Relaxed surfaces of FSc4C6Zr2Hf3N2H (R-3m)

Miller indices refer to the conventional cell with roughly a = 3.3 Å, c = 149.5 Å. A slab's termination, or an adsorbate's site, needn't be the most stable one. Unless it was free, the lattice is the bulk crystal's, which may come from another functional.

A (0001) slab (12 C, 2 F, 2 H, 6 Hf, 4 N, 8 Sc and 4 Zr atoms), relaxed in r2SCAN:
38
Lattice="3.281 0 0 -1.6405 2.8414 0 0 0 62.5818" pbc="T T F"
F 0 0 7.485
Sc 0 1.894 8.611
C 1.641 0.947 9.864
Zr 0 0 11.252
C 0 1.894 12.625
Hf 1.641 0.947 13.963
C 0 0 15.301
Hf 0 1.894 16.643
C 1.641 0.947 17.976
Hf 0 0 19.327
C 0 1.894 20.644
Zr 1.641 0.947 22.049
C 0 0 23.387
Sc 0 1.894 24.702
N 1.641 0.947 26.122
Sc 0 0 27.235
N 0 1.894 28.702
Sc 1.641 0.947 29.793
H 0 0 30.712
H 1.641 0.947 31.87
Sc 0 0 32.789
N 0 1.894 33.88
Sc 1.641 0.947 35.347
N 0 0 36.46
Sc 0 1.894 37.88
C 1.641 0.947 39.195
Zr 0 0 40.533
C 0 1.894 41.938
Hf 1.641 0.947 43.255
C 0 0 44.606
Hf 0 1.894 45.939
C 1.641 0.947 47.281
Hf 0 0 48.619
C 0 1.894 49.957
Zr 1.641 0.947 51.33
C 0 0 52.718
Sc 0 1.894 53.971
F 1.641 0.947 55.097

A (1 0 -1 10) slab (48 C, 8 F, 8 H, 24 Hf, 16 N, 32 Sc and 16 Zr atoms), relaxed in r2SCAN with the first 90 atoms held:
152
Lattice="3.281 0 0 0 50.4815 0 0 0 30.2611" pbc="T T F"
C 0 36.007 11.702
C 1.641 30.513 11.788
N 0 25.118 11.854
Zr 0 13.146 12.212
Sc 1.641 18.419 12.169
Hf 1.641 7.656 12.297
Zr 0 42.969 12.301
Zr 0 2.181 12.378
Hf 1.641 37.494 12.383
Sc 1.641 26.732 12.51
Zr 0 32.004 12.467
N 0 20.032 12.825
C 1.641 14.637 12.892
C 0 9.143 12.977
C 1.641 44.509 12.971
C 1.641 3.71 13.05
C 1.641 33.564 13.133
C 0 38.989 13.061
F 0 48.977 13.082
H 1.641 23.321 13.161
N 0 28.006 13.231
Sc 0 16.107 13.575
Sc 1.641 21.285 13.55
Hf 0 5.199 13.73
Hf 1.641 10.65 13.653
Hf 1.641 40.484 13.74
Sc 0 45.918 13.666
Hf 0 35.034 13.817
Sc 1.641 50.247 13.804
Sc 0 24.399 13.92
Sc 1.641 29.577 13.895
N 1.641 17.678 14.239
C 0 12.12 14.337
H 0 22.362 14.309
C 1.641 6.694 14.409
C 0 41.974 14.42
F 1.641 47.188 14.388
C 0 1.174 14.499
C 1.641 36.54 14.493
N 1.641 25.651 14.645
C 0 31.046 14.579
Zr 1.641 13.68 15.003
Sc 0 18.952 14.96
Hf 0 8.189 15.087
Zr 1.641 43.502 15.092
Zr 1.641 2.714 15.169
Hf 0 38.027 15.174
Sc 0 27.265 15.301
Zr 1.641 32.537 15.258
N 1.641 20.565 15.616
C 0 15.17 15.683
C 0 4.243 15.841
C 1.641 9.676 15.768
C 0 45.043 15.762
C 0 34.097 15.924
C 1.641 39.522 15.852
F 1.641 49.511 15.873
H 0 23.854 15.952
N 1.641 28.539 16.022
Sc 0 21.818 16.341
Hf 0 11.183 16.444
Sc 1.641 16.64 16.366
Hf 1.641 5.733 16.521
Hf 0 41.017 16.531
Sc 1.641 46.452 16.457
Sc 0 0.298 16.595
Hf 1.641 35.567 16.608
Sc 1.641 24.932 16.711
Sc 0 30.11 16.686
N 0 18.211 17.03
C 1.641 12.653 17.128
H 1.641 22.896 17.1
C 0 7.227 17.2
C 1.641 42.507 17.211
F 0 47.721 17.179
C 1.641 1.707 17.29
C 0 37.073 17.284
N 0 26.184 17.436
C 1.641 31.58 17.369
Zr 0 14.213 17.794
Sc 1.641 19.485 17.751
Hf 1.641 8.722 17.878
Zr 0 44.035 17.883
Zr 0 3.247 17.96
Zr 0 33.07 18.049
Hf 1.641 38.561 17.965
Sc 1.641 27.798 18.092
N 0 21.099 18.407
C 1.641 15.703 18.474
C 0 10.209 18.559
F 0 48.352 7.378
C 1.641 32.849 7.739
Sc 1.641 49.327 8.245
Hf 0 34.086 8.313
Sc 1.641 28.632 8.466
C 0 0.232 8.946
C 0 29.841 9
C 1.641 35.594 8.966
Zr 1.641 1.696 9.618
Zr 1.641 31.537 9.56
H 0 23.989 9.675
Hf 0 36.977 9.695
Sc 0 26.149 9.919
F 1.641 48.467 10.16
C 0 3.224 10.291
N 1.641 19.611 10.302
C 0 33.032 10.317
C 1.641 38.492 10.295
N 1.641 27.385 10.353
Sc 0 20.553 10.681
Hf 1.641 4.653 11.016
Hf 0 39.932 11.029
Sc 0 49.783 10.968
Hf 1.641 34.494 11.068
Sc 1.641 23.881 11.167
Sc 0 29.11 11.153
H 1.641 21.948 11.301
C 0 6.188 11.608
C 1.641 41.445 11.624
C 1.641 0.663 11.658
N 0 17.223 11.927
N 0 28.993 18.334
C 1.641 4.772 18.637
C 1.641 45.553 18.603
C 0 40.029 18.653
H 1.641 24.269 18.96
Sc 0 17.107 19.108
Sc 1.641 22.336 19.094
Hf 0 6.285 19.232
Hf 1.641 11.723 19.193
Hf 1.641 41.564 19.245
Sc 0 46.915 19.293
Sc 0 25.664 19.58
C 0 13.185 19.944
N 1.641 18.832 19.908
C 1.641 7.725 19.966
N 1.641 26.605 19.959
C 0 42.993 19.97
F 1.641 48.231 20.101
Sc 0 20.068 20.343
Hf 0 9.239 20.566
H 0 22.227 20.586
Zr 1.641 44.52 20.643
Zr 1.641 14.68 20.701
C 1.641 10.623 21.295
C 0 16.376 21.261
C 0 45.985 21.315
Sc 1.641 17.585 21.795
Hf 0 12.131 21.948
Sc 1.641 47.371 22.016
C 1.641 13.367 22.522
F 0 48.346 22.883

A (10-17) slab (48 C, 8 F, 8 H, 24 Hf, 16 N, 32 Sc and 16 Zr atoms), relaxed in r2SCAN with the first 100 atoms held:
152
Lattice="3.281 0 0 -1.6405 50.0263 0 0 0 31.0947" pbc="T T F"
H 0 24.394 11.781
Hf 0 38.589 11.794
C 1.641 2.207 11.881
C 0 7.723 12.099
Sc 0 22.339 12.055
N 1.641 29.067 12.111
C 0 34.622 12.324
N 0 18.699 12.542
Zr 0 3.707 12.636
Sc 1.641 25.428 12.598
C 1.641 40.043 12.555
C 0 45.56 12.773
Hf 1.641 9.178 12.86
H 1.641 23.373 12.873
Sc 0 30.599 12.862
Zr 0 14.665 13.082
Hf 1.641 36.052 13.089
F 1.641 50.015 13.133
Sc 1.641 19.931 13.333
Hf 0 41.498 13.316
C 1.641 5.196 13.392
N 0 26.638 13.392
Sc 1.641 46.928 13.546
C 0 10.625 13.622
C 1.641 32.028 13.627
C 1.641 16.115 13.843
C 0 37.518 13.848
Sc 1.641 1.215 13.924
N 0 21.506 14.078
Sc 1.641 28.212 14.137
C 1.641 42.947 14.078
Hf 0 6.646 14.154
F 0 48.155 14.337
Hf 1.641 12.092 14.381
Zr 0 33.479 14.388
Sc 0 17.545 14.608
H 1.641 24.771 14.597
Hf 1.641 38.965 14.61
C 0 2.583 14.697
Zr 0 44.436 14.834
C 1.641 8.1 14.915
Sc 1.641 22.716 14.872
N 0 29.444 14.928
C 0 13.521 15.146
C 1.641 34.999 15.141
N 1.641 19.076 15.358
Sc 0 25.804 15.414
C 0 40.42 15.371
Zr 1.641 4.084 15.452
C 1.641 45.937 15.589
Hf 0 9.555 15.676
H 0 23.749 15.689
Sc 1.641 30.975 15.679
F 1.641 0.365 15.949
Zr 1.641 15.041 15.898
Hf 0 36.428 15.905
Sc 0 20.308 16.149
Hf 1.641 41.875 16.132
C 0 5.573 16.208
N 1.641 27.014 16.208
C 1.641 11.002 16.438
C 0 32.405 16.443
Sc 0 47.305 16.362
Sc 0 1.592 16.741
C 0 16.492 16.66
C 1.641 37.895 16.664
N 1.641 21.882 16.894
C 0 43.324 16.894
Hf 1.641 7.022 16.97
Sc 0 28.589 16.953
Hf 0 12.468 17.198
Zr 1.641 33.855 17.205
F 1.641 48.531 17.153
Sc 1.641 17.921 17.424
H 0 25.147 17.413
Hf 0 39.342 17.427
C 1.641 2.96 17.513
C 0 8.477 17.731
Sc 0 23.092 17.688
N 1.641 29.821 17.744
Zr 1.641 44.813 17.651
C 1.641 13.898 17.962
C 0 35.375 17.957
N 0 19.453 18.175
Sc 1.641 26.181 18.231
C 1.641 40.797 18.188
Zr 0 4.461 18.268
C 0 46.313 18.406
Hf 1.641 9.931 18.492
H 1.641 24.126 18.506
Sc 0 31.352 18.495
Zr 0 15.418 18.714
Hf 1.641 36.805 18.721
Hf 0 42.251 18.949
C 1.641 5.949 19.025
Sc 1.641 20.684 18.966
N 0 27.391 19.025
Sc 1.641 47.681 19.178
C 0 11.378 19.254
C 1.641 32.781 19.259
F 1.641 49.712 7.412
Sc 1.641 0.58 8.345
C 0 1.934 9.127
C 1.641 34.529 9.727
Zr 1.641 3.35 9.869
Sc 1.641 30.323 10.182
F 0 49.659 10.208
Hf 0 35.742 10.334
C 0 4.847 10.615
C 0 31.489 10.779
C 1.641 37.234 11.043
Sc 0 0.886 11.097
Hf 1.641 6.24 11.413
Sc 0 27.845 11.53
Zr 1.641 33.151 11.478
N 1.641 21.358 11.643
C 1.641 16.852 19.487
C 0 38.246 19.51
Hf 0 7.422 19.707
N 0 22.222 19.756
C 1.641 43.683 19.758
Sc 1.641 29.034 19.947
Zr 0 34.022 19.87
Hf 1.641 12.852 19.975
F 0 48.92 20.007
Sc 0 18.226 20.187
H 1.641 25.449 20.175
N 0 30.237 20.152
Hf 1.641 39.729 20.159
Sc 1.641 23.574 20.448
Zr 0 45.178 20.427
C 1.641 8.819 20.52
C 0 14.267 20.808
N 1.641 19.853 21.034
C 0 41.166 21.018
Sc 0 26.638 21.11
Hf 0 10.295 21.205
C 1.641 46.64 21.371
Zr 1.641 15.718 21.645
Sc 0 21.059 21.556
H 0 24.228 21.588
N 1.641 27.576 21.575
Hf 1.641 42.574 21.658
C 1.641 11.636 22.01
Sc 0 48.126 21.984
C 0 17.382 22.306
F 1.641 49.277 22.505
C 0 44.073 22.577
Hf 0 13.103 22.748
Sc 1.641 18.561 22.894
Zr 1.641 45.372 23.162
C 1.641 14.305 23.391
